Relaxed structures from a DFT study of Sn on Ta's site in TaC (Fm-3m)

They can include metastable forms and reference structures, such as a clean host or a free molecule. Learned potentials proposed many of the starting structures, and made any amorphous part.

A periodic cell (C64SnTa63), relaxed in PBEsol:
128
Lattice="0 8.8778 8.8778 8.8778 0 8.8778 8.8778 8.8778 0" pbc="T T T"
Ta 2.239 0.001 2.241
C 2.22 2.223 2.221
Ta 4.433 2.22 2.218
Ta 2.217 4.437 2.218
C 4.437 4.44 2.217
Ta 6.657 4.444 2.219
Ta 8.876 6.638 2.241
C 6.654 6.657 2.221
C 8.875 8.879 2.244
Ta 4.437 0.001 4.439
Ta 2.217 2.221 4.435
C 4.437 2.219 4.438
Ta 6.657 2.22 4.442
C 2.216 4.441 4.438
Ta 4.437 4.44 4.438
C 6.658 4.44 4.438
Ta 8.876 4.44 4.438
Ta 2.217 6.661 4.442
C 4.437 6.661 4.439
Ta 6.657 6.66 4.434
C 8.876 6.665 4.447
Ta 11.094 6.66 4.435
C 6.661 8.879 4.447
C 11.091 8.879 4.446
C 8.876 11.094 4.447
Ta 8.876 8.88 4.463
Ta 6.634 0.001 6.636
Ta 8.876 2.243 6.636
Ta 4.44 2.22 6.658
C 6.654 2.223 6.655
Ta 2.217 4.444 6.659
C 4.437 4.44 6.659
Ta 6.657 4.437 6.658
C 8.876 4.449 6.663
Ta 11.094 4.437 6.659
C 2.22 6.657 6.656
Ta 4.433 6.66 6.659
C 6.652 6.655 6.653
Ta 8.875 6.66 6.657
C 11.099 6.656 6.654
Ta 13.319 6.66 6.659
C 4.445 8.879 6.662
Ta 6.656 8.879 6.658
C 8.876 8.879 6.67
Ta 11.095 8.88 6.657
C 13.306 8.879 6.663
C 6.652 11.103 6.653
Ta 8.876 11.099 6.658
C 11.099 11.103 6.654
C 8.876 13.31 6.663
Sn 8.877 0.001 8.877
Ta 6.635 2.242 8.877
C 8.876 2.246 8.877
Ta 11.117 2.243 8.877
Ta 4.437 4.44 8.877
C 6.661 4.449 8.877
C 11.09 4.449 8.877
Ta 13.314 4.44 8.877
Ta 8.876 4.464 8.877
Ta 2.239 6.638 8.878
Ta 15.512 6.639 8.877
C 4.445 6.664 8.877
Ta 6.656 6.66 8.877
C 8.876 6.672 8.878
Ta 11.096 6.659 8.877
C 13.306 6.665 8.877
C 2.243 8.879 8.877
Ta 4.461 8.879 8.877
C 6.668 8.879 8.877
Ta 8.875 8.879 8.877
C 11.083 8.879 8.877
Ta 13.291 8.88 8.877
C 15.51 8.879 8.877
C 4.445 11.094 8.877
Ta 6.656 11.099 8.877
C 8.876 11.087 8.877
Ta 11.096 11.1 8.877
C 13.306 11.094 8.877
C 6.661 13.31 8.877
Ta 8.876 13.294 8.877
C 11.09 13.31 8.877
C 8.876 15.513 8.878
Ta 8.876 2.243 11.118
C 8.876 4.449 11.092
C 6.652 6.655 11.101
Ta 8.876 6.659 11.098
C 11.099 6.656 11.101
Ta 13.318 6.661 11.096
C 4.445 8.879 11.092
Ta 6.656 8.879 11.097
C 8.876 8.879 11.084
Ta 11.096 8.879 11.098
C 13.306 8.879 11.092
Ta 15.512 8.88 11.118
C 6.652 11.103 11.101
Ta 8.875 11.099 11.097
C 11.099 11.103 11.101
Ta 13.318 11.098 11.097
C 15.532 11.101 11.099
C 8.876 13.31 11.092
Ta 11.094 13.322 11.096
C 13.314 13.318 11.095
Ta 15.534 13.314 11.096
C 11.098 15.535 11.099
Ta 13.311 15.538 11.096
Ta 8.875 4.44 13.316
C 8.876 6.664 13.308
C 6.661 8.879 13.308
Ta 8.876 8.879 13.292
C 11.09 8.879 13.308
Ta 13.314 8.879 13.316
C 8.876 11.094 13.308
Ta 11.095 11.098 13.32
C 13.315 11.097 13.316
Ta 15.535 11.099 13.312
C 11.094 13.318 13.316
Ta 13.315 13.318 13.316
C 15.535 13.318 13.316
C 13.314 15.539 13.316
Ta 15.534 15.538 13.32
Ta 8.876 6.638 15.514
C 8.876 8.879 15.51
Ta 11.117 8.879 15.513
C 11.098 11.101 15.533
Ta 13.31 11.098 15.536
C 13.314 13.318 15.537
Ta 15.535 13.322 15.536
C 15.532 15.535 15.533
